Relaxed crystal structures

Li4Ag7Cd (P-1), relaxed in r2SCAN:
{"group": "P-1", "cell": {"a": 5.006, "b": 5.712, "c": 7.587, "alpha": 78.55, "beta": 71.49, "gamma": 89.68}, "sites": [["Li", "2i", 0.1746, 0.9229, 0.3291], ["Li", "2i", 0.3345, 0.3323, 0.6638], ["Ag", "1a", 0, 0, 0], ["Ag", "2i", 0.1626, 0.4154, 0.3416], ["Ag", "2i", 0.3375, 0.8351, 0.6593], ["Ag", "2i", 0.4999, 0.2474, 0.9984], ["Cd", "1c", 0, 0.5, 0]]}

Ag5Cd8 (I-43m), relaxed in r2SCAN:
{"group": "I-43m", "cell": {"a": 10.016}, "sites": [["Ag", "8c", 0.1727, 0.1727, 0.1727], ["Ag", "12e", 0.3566, 0, 0], ["Cd", "8c", 0.3899, 0.3899, 0.3899], ["Cd", "24g", 0.1859, 0.1859, 0.4661]]}

LiAg (I41/amd), relaxed in r2SCAN:
{"group": "I4_1/amd", "origin": 2, "cell": {"a": 4.637, "c": 6.121}, "sites": [["Li", "4a", 0, 0.75, 0.125], ["Ag", "4b", 0, 0.25, 0.375]]}

Li8Ag5 (I-43m), relaxed in r2SCAN:
{"group": "I-43m", "cell": {"a": 9.517}, "sites": [["Li", "8c", 0.1135, 0.1135, 0.1135], ["Li", "24g", 0.1859, 0.1859, 0.533], ["Ag", "8c", 0.329, 0.329, 0.329], ["Ag", "12e", 0.3545, 0, 0]]}

Li9Ag4 (Fmm2), relaxed in r2SCAN:
{"group": "Fmm2", "cell": {"a": 13.615, "b": 13.516, "c": 9.557}, "sites": [["Li", "8c", 0, 0.1148, 0], ["Li", "8c", 0, 0.1669, 0.2927], ["Li", "8c", 0, 0.1795, 0.603], ["Li", "8d", 0.1213, 0, 0.2362], ["Li", "8d", 0.1836, 0, 0.6576], ["Li", "16e", 0.1529, 0.1717, 0.8093], ["Li", "16e", 0.174, 0.1382, 0.4463], ["Ag", "4a", 0, 0, 0.4732], ["Ag", "4a", 0, 0, 0.7672], ["Ag", "8d", 0.17, 0, 0.955], ["Ag", "16e", 0.1726, 0.1806, 0.1224]]}

Li3Ag (Fm-3m), relaxed in r2SCAN:
{"group": "Fm-3m", "cell": {"a": 6.443}, "sites": [["Ag", "4a", 0, 0, 0], ["Li", "4b", 0.5, 0.5, 0.5], ["Li", "8c", 0.25, 0.25, 0.25]]}
